Relaxed structures: P21/m MoTe2(001) on I41/amd Mo2N(001)

5 cells of MoTe2(001) on 6 of Mo2N(001), with [1-20] along [120]; the film is strained by +1.1% and −3.0% in the plane and +1.7% along its normal. The learned potential PET-MAD placed the film on the substrate, for up to three pairs of terminations. DFT then relaxed up to 6 Å on each side of the interface, with the rest of the substrate held and the rest of the film rigid, and the same atoms of each slab alone.

The interface (92 Mo, 36 N and 40 Te atoms), relaxed in r2SCAN+rVV10:
168
Lattice="4.2552 8.5105 0 -8.5105 8.5105 0 0 0 38.4" pbc="T T F"
N -0.026 2.052 7.329
N -4.282 6.308 7.329
N -0.026 6.308 7.329
N -4.282 10.563 7.329
N -0.026 10.563 7.329
N -4.282 14.818 7.329
Mo -2.152 2.256 7.624
Mo -6.408 6.511 7.624
Mo -2.152 6.511 7.624
Mo 2.103 6.511 7.624
Mo -6.408 10.767 7.624
Mo -2.152 10.767 7.624
Mo -0.014 4.224 7.671
Mo -4.269 8.479 7.671
Mo -0.014 8.479 7.671
Mo -4.269 12.735 7.671
Mo -0.014 12.735 7.671
Mo -4.269 16.99 7.671
Mo -2.151 4.263 9.381
Mo 2.104 4.263 9.381
Mo -6.406 8.518 9.381
Mo -2.151 8.518 9.381
Mo 2.104 8.518 9.381
Mo -2.151 12.773 9.381
Mo -0.03 2.08 9.499
Mo -4.285 6.335 9.499
Mo -0.03 6.335 9.499
Mo -4.285 10.59 9.499
Mo -0.029 10.59 9.499
Mo -4.285 14.845 9.499
N -2.166 6.362 9.621
N 2.089 6.362 9.621
N -6.421 10.617 9.621
N -2.166 10.617 9.621
N 2.089 10.617 9.621
N -2.166 14.873 9.621
Mo -0.034 4.277 11.425
Mo -4.289 8.533 11.425
Mo -0.034 8.533 11.425
Mo 4.221 8.533 11.425
Mo -4.289 12.788 11.425
Mo -0.034 12.788 11.425
N -2.178 4.256 11.507
N 2.077 4.256 11.507
N -6.433 8.511 11.507
N -2.178 8.511 11.507
N 2.077 8.511 11.507
N -2.178 12.767 11.507
Mo -2.111 2.131 11.691
Mo -6.366 6.386 11.691
Mo -2.111 6.386 11.691
Mo 2.145 6.386 11.691
Mo -6.366 10.641 11.691
Mo -2.111 10.641 11.691
Mo 0.006 2.131 13.321
Mo -4.264 6.385 13.299
Mo 0.006 6.386 13.314
Mo -4.279 10.641 13.319
Mo -0.002 10.641 13.311
Mo -4.266 14.894 13.314
N -0.013 4.26 13.548
N -4.255 8.51 13.546
N -0.011 8.515 13.548
N 4.249 8.511 13.55
N -4.251 12.765 13.54
Mo -2.135 4.25 13.585
Mo -6.377 8.518 13.583
Mo -2.126 8.51 13.578
Mo 2.121 8.505 13.584
Mo -6.384 12.761 13.587
Mo -2.114 12.768 13.582
N -0.003 12.766 13.558
N -4.254 6.385 15.344
N -0.006 2.143 15.392
N -0.017 6.388 15.383
N -4.26 10.64 15.393
N -0.009 10.637 15.371
N -4.264 14.887 15.381
Mo -2.121 2.157 15.54
Mo -2.14 6.381 15.534
Mo 2.135 6.39 15.455
Mo -6.402 10.638 15.453
Mo -2.134 14.866 15.514
Mo -2.122 10.642 15.553
Mo -0.001 0.002 15.685
Mo -4.249 4.258 15.702
Mo -0.048 4.254 15.699
Mo -4.207 8.515 15.689
Mo -0.026 8.519 15.695
Mo -4.195 12.775 15.686
Mo -6.327 8.545 17.325
Mo 2.073 8.478 17.329
Mo -6.379 12.756 17.332
Mo -2.068 4.295 17.447
Mo -4.272 6.343 17.426
Mo 0.014 6.4 17.413
Mo -2.122 8.502 17.446
Mo -4.218 10.662 17.419
Mo -2.193 12.738 17.411
Mo -0.069 2.051 17.486
N 2.173 6.344 17.497
N -6.407 10.655 17.491
Mo 0.025 10.703 17.467
Mo -4.189 14.969 17.475
N -6.364 6.388 17.579
N -2.126 6.397 17.602
N -2.105 10.625 17.634
N 2.114 10.633 17.617
Te 1.3 7.738 19.881
Te -5.517 9.172 19.902
Te -4.623 5.897 20.047
Te 2.075 4.162 20.072
Te 0.259 10.972 20.192
Te -1.296 4.972 20.424
Te -2.056 8.401 20.435
Te -3.837 15.238 20.44
Te -0.346 1.644 20.451
Te -2.976 11.954 20.507
Mo 1.016 5.917 21.844
Mo -5.734 7.433 21.914
Mo -6.521 10.629 21.862
Mo 0.249 8.935 21.955
Mo -3.911 9.66 22.008
Mo -0.696 12.712 21.992
Mo -2.27 2.953 22.098
Mo -3.08 6.345 22.105
Mo 2.848 8.046 22.054
Mo -4.881 13.214 22.098
Te 0.15 3.656 23.353
Te -1.601 10.446 23.43
Te -7.595 8.717 23.508
Te -0.774 7.012 23.587
Te -2.55 13.9 23.56
Te 2.569 6.228 24.029
Te -4.133 7.916 24.027
Te 1.818 9.598 24.041
Te -4.993 11.27 23.971
Te -3.293 4.497 24.074
Te 0.116 1.857 27.109
Te -0.735 5.261 27.109
Te -1.586 8.666 27.109
Te -2.437 12.07 27.109
Te -3.288 15.474 27.109
Te -4.158 6.107 27.683
Te 1.8 7.809 27.683
Te -5.009 9.511 27.683
Te 0.949 11.213 27.683
Te -5.86 12.915 27.683
Mo 0.317 3.709 29.07
Mo -0.534 7.113 29.07
Mo -7.342 8.815 29.07
Mo -1.385 10.517 29.07
Mo -2.236 13.921 29.07
Mo -2.263 4.773 29.272
Mo -3.114 8.177 29.272
Mo 2.843 9.879 29.272
Mo -3.966 11.581 29.272
Mo -4.817 14.986 29.272
Te 1.356 5.778 30.684
Te -5.453 7.48 30.684
Te 0.505 9.182 30.684
Te -6.304 10.884 30.684
Te -0.346 12.586 30.684
Te -1.217 3.221 31.231
Te -2.068 6.625 31.231
Te 3.889 8.328 31.231
Te -2.919 10.03 31.231
Te -3.77 13.434 31.231

The strained slab of P21/m MoTe2(001) alone (20 Mo and 40 Te atoms), relaxed in r2SCAN+rVV10:
60
Lattice="4.2552 8.5105 0 -8.5105 8.5105 0 0 0 25.6" pbc="T T F"
Te 1.902 4.155 7.074
Te -4.907 5.858 7.075
Te 1.051 7.56 7.074
Te -5.757 9.262 7.075
Te 0.2 10.964 7.075
Te -0.625 1.623 7.651
Te -1.477 5.027 7.651
Te -2.327 8.431 7.651
Te -3.178 11.835 7.651
Te -4.029 15.239 7.651
Mo 0.869 5.713 9.025
Mo -5.94 7.415 9.026
Mo 0.018 9.116 9.025
Mo -6.791 10.82 9.026
Mo -0.833 12.521 9.025
Mo -2.516 2.927 9.245
Mo -3.368 6.33 9.245
Mo 2.59 8.032 9.245
Mo -4.218 9.733 9.246
Mo -5.069 13.138 9.245
Te -0.169 3.613 10.603
Te -1.02 7.018 10.603
Te -7.829 8.72 10.603
Te -1.871 10.422 10.603
Te -2.722 13.826 10.602
Te -3.559 4.482 11.198
Te 2.399 6.184 11.197
Te -4.41 7.886 11.198
Te 1.549 9.588 11.197
Te -5.26 11.29 11.198
Te -0.133 1.835 14.26
Te -0.984 5.239 14.26
Te -1.836 8.643 14.26
Te -2.687 12.047 14.26
Te -3.538 15.451 14.26
Te -4.407 6.084 14.834
Te 1.55 7.786 14.834
Te -5.258 9.489 14.834
Te 0.699 11.191 14.834
Te -6.109 12.893 14.834
Mo 0.067 3.686 16.221
Mo -0.784 7.09 16.221
Mo -7.592 8.793 16.221
Mo -1.635 10.495 16.221
Mo -2.486 13.899 16.221
Mo -2.513 4.75 16.423
Mo -3.364 8.155 16.423
Mo 2.593 9.857 16.423
Mo -4.215 11.559 16.423
Mo -5.066 14.963 16.423
Te 1.106 5.755 17.835
Te -5.702 7.457 17.835
Te 0.255 9.159 17.835
Te -6.553 10.862 17.835
Te -0.596 12.564 17.835
Te -1.467 3.199 18.382
Te -2.318 6.603 18.382
Te 3.639 8.305 18.382
Te -3.169 10.007 18.382
Te -4.02 13.411 18.382

The interface (92 Mo, 36 N and 40 Te atoms), relaxed in r2SCAN+rVV10:
168
Lattice="4.2552 8.5105 0 -8.5105 8.5105 0 0 0 38.4" pbc="T T F"
N -0.026 2.052 7.326
N -4.282 6.308 7.326
N -0.026 6.308 7.326
N -4.282 10.563 7.326
N -0.026 10.563 7.326
N -4.282 14.818 7.326
Mo -2.152 2.256 7.621
Mo -6.408 6.511 7.621
Mo -2.152 6.511 7.621
Mo 2.103 6.511 7.621
Mo -6.408 10.767 7.621
Mo -2.152 10.767 7.621
Mo -0.014 4.224 7.668
Mo -4.269 8.479 7.668
Mo -0.014 8.479 7.668
Mo -4.269 12.735 7.668
Mo -0.014 12.735 7.668
Mo -4.269 16.99 7.668
Mo -2.151 4.263 9.377
Mo 2.104 4.263 9.377
Mo -6.406 8.518 9.377
Mo -2.151 8.518 9.377
Mo 2.104 8.518 9.377
Mo -2.151 12.773 9.377
Mo -0.03 2.08 9.495
Mo -4.285 6.335 9.495
Mo -0.03 6.335 9.495
Mo -4.285 10.59 9.495
Mo -0.029 10.59 9.495
Mo -4.285 14.845 9.495
N -2.166 6.362 9.618
N 2.089 6.362 9.618
N -6.421 10.617 9.618
N -2.166 10.617 9.618
N 2.089 10.617 9.618
N -2.166 14.873 9.618
Mo -0.034 4.277 11.422
Mo -4.289 8.533 11.422
Mo -0.034 8.533 11.422
Mo 4.221 8.533 11.422
Mo -4.289 12.788 11.422
Mo -0.034 12.788 11.422
N -2.178 4.256 11.503
N 2.077 4.256 11.503
N -6.433 8.511 11.503
N -2.178 8.511 11.503
N 2.077 8.511 11.503
N -2.178 12.767 11.503
Mo -2.111 2.131 11.688
Mo -6.366 6.386 11.688
Mo -2.111 6.386 11.688
Mo 2.145 6.386 11.688
Mo -6.366 10.641 11.688
Mo -2.111 10.641 11.688
Mo 0 2.132 13.293
Mo -4.268 6.383 13.318
Mo -0.008 6.386 13.309
Mo -4.254 10.641 13.311
Mo -0.015 10.64 13.313
Mo -4.243 14.896 13.312
N -4.262 8.513 13.546
N 0 8.509 13.547
N 4.244 8.515 13.541
N -4.272 12.769 13.538
N 0.001 12.764 13.544
Mo -2.119 4.259 13.582
N -0.009 4.26 13.555
Mo 2.115 4.252 13.578
Mo -6.388 8.501 13.58
Mo -2.119 8.511 13.579
Mo 2.13 8.509 13.574
Mo -2.126 12.768 13.583
N -0.013 2.128 15.337
Mo -6.37 6.387 15.446
N -4.262 6.37 15.39
N -0.001 6.385 15.37
N -4.26 10.647 15.378
N 0.001 10.634 15.383
N -4.266 14.894 15.383
Mo -2.114 2.134 15.526
Mo -2.138 6.356 15.537
Mo -2.14 10.637 15.458
Mo -6.382 10.67 15.514
Mo 2.124 6.384 15.551
Mo -4.197 4.261 15.695
Mo 0.005 4.258 15.7
Mo -4.249 8.511 15.681
Mo 0.046 8.505 15.693
Mo 4.223 8.512 15.685
Mo -4.304 12.761 15.684
Mo -6.432 8.479 17.32
Mo -2.07 8.544 17.326
Mo -2.137 12.774 17.331
Mo 0.033 2.176 17.422
Mo -2.187 4.215 17.438
Mo 2.115 8.515 17.443
Mo 0.002 10.642 17.41
Mo -6.312 12.797 17.416
Mo -4.268 14.896 17.41
Mo -0.014 6.324 17.464
N -6.345 6.362 17.484
Mo -4.17 6.467 17.485
Mo -4.304 10.569 17.472
N -2.157 10.672 17.499
N -2.099 6.385 17.613
N 2.123 6.394 17.633
N -6.383 10.631 17.581
N 2.14 10.62 17.592
Te -7.286 7.805 19.887
Te -1.342 9.247 19.89
Te 0.338 2.579 20.048
Te -2.106 12.829 20.071
Te -0.285 6.014 20.188
Te -2.993 3.497 20.419
Te -3.937 6.834 20.445
Te 2.022 8.586 20.43
Te -4.698 10.257 20.439
Te -5.578 13.53 20.509
Mo -1.048 11.067 21.842
Mo -6.278 6.362 21.858
Mo -7.067 9.543 21.907
Mo 0.659 4.274 21.993
Mo -0.281 8.047 21.955
Mo -4.633 15.829 22
Mo -1.21 2.129 22.1
Mo -2.018 5.524 22.092
Mo -2.881 8.937 22.058
Mo -3.662 12.282 22.098
Te -4.439 4.82 23.346
Te 1.569 6.537 23.429
Te -5.207 8.268 23.508
Te 0.741 9.973 23.584
Te -5.993 11.59 23.555
Te -0.158 0.554 24.019
Te -1.852 7.383 24.041
Te -2.601 10.758 24.029
Te -3.551 14.225 23.967
Te -1.002 3.974 24.071
Te 2.36 4.905 27.109
Te -4.448 6.607 27.109
Te 1.509 8.309 27.109
Te -5.299 10.012 27.109
Te 0.658 11.714 27.109
Te -0.171 2.356 27.683
Te -1.022 5.76 27.683
Te -1.873 9.164 27.683
Te -2.724 12.568 27.683
Te -3.575 15.972 27.683
Mo -4.641 4.751 29.069
Mo 1.316 6.453 29.069
Mo -5.493 8.155 29.069
Mo 0.465 9.857 29.069
Mo -6.344 11.559 29.069
Mo -2.059 3.679 29.274
Mo -2.91 7.084 29.274
Mo 3.047 8.786 29.274
Mo -3.761 10.488 29.274
Mo -4.612 13.892 29.274
Te 0.274 4.373 30.681
Te -0.577 7.777 30.681
Te -7.386 9.48 30.681
Te -1.428 11.182 30.681
Te -2.279 14.586 30.681
Te -3.111 5.233 31.234
Te 2.846 6.935 31.234
Te -3.962 8.637 31.234
Te 1.995 10.339 31.234
Te -4.813 12.041 31.234

The strained slab of P21/m MoTe2(001) alone (20 Mo and 40 Te atoms), relaxed in r2SCAN+rVV10:
60
Lattice="4.2552 8.5105 0 -8.5105 8.5105 0 0 0 25.6" pbc="T T F"
Te 0.584 2.641 7.06
Te -0.268 6.044 7.059
Te -7.076 7.744 7.059
Te -1.116 9.449 7.06
Te -1.969 12.853 7.059
Te -2.846 3.472 7.637
Te -3.698 6.876 7.635
Te 2.259 8.577 7.634
Te -4.549 10.279 7.634
Te -5.401 13.684 7.636
Mo 0.765 4.488 9.011
Mo -6.042 6.188 9.011
Mo -0.084 7.892 9.011
Mo -6.893 9.592 9.01
Mo -0.936 11.296 9.011
Mo -0.955 2.168 9.229
Mo -1.807 5.576 9.23
Mo -2.658 8.978 9.229
Mo -3.508 12.379 9.229
Mo -4.359 15.784 9.229
Te -4.153 4.885 10.587
Te 1.805 6.587 10.587
Te -5.004 8.289 10.586
Te 0.954 9.991 10.586
Te -5.857 11.693 10.585
Te 0.088 0.612 11.182
Te -0.766 4.016 11.181
Te -1.614 7.423 11.183
Te -2.466 10.824 11.183
Te -3.319 14.228 11.181
Te -4.224 6.663 14.262
Te 1.734 8.365 14.262
Te -5.075 10.067 14.262
Te 0.882 11.769 14.262
Te -5.926 13.471 14.262
Te 0.053 2.411 14.836
Te -0.798 5.815 14.836
Te -1.649 9.219 14.836
Te -2.5 12.623 14.836
Te -3.351 16.028 14.836
Mo -4.417 4.806 16.222
Mo 1.54 6.508 16.222
Mo -5.268 8.21 16.222
Mo 0.689 9.913 16.222
Mo -6.119 11.615 16.222
Mo -1.835 3.735 16.427
Mo -2.686 7.139 16.427
Mo 3.271 8.841 16.427
Mo -3.537 10.543 16.427
Mo -4.388 13.947 16.427
Te 0.498 4.429 17.834
Te -0.353 7.833 17.834
Te -7.162 9.535 17.834
Te -1.204 11.237 17.834
Te -2.055 14.641 17.834
Te -2.887 5.288 18.387
Te 3.07 6.99 18.387
Te -3.738 8.692 18.387
Te 2.219 10.394 18.387
Te -4.589 12.097 18.387
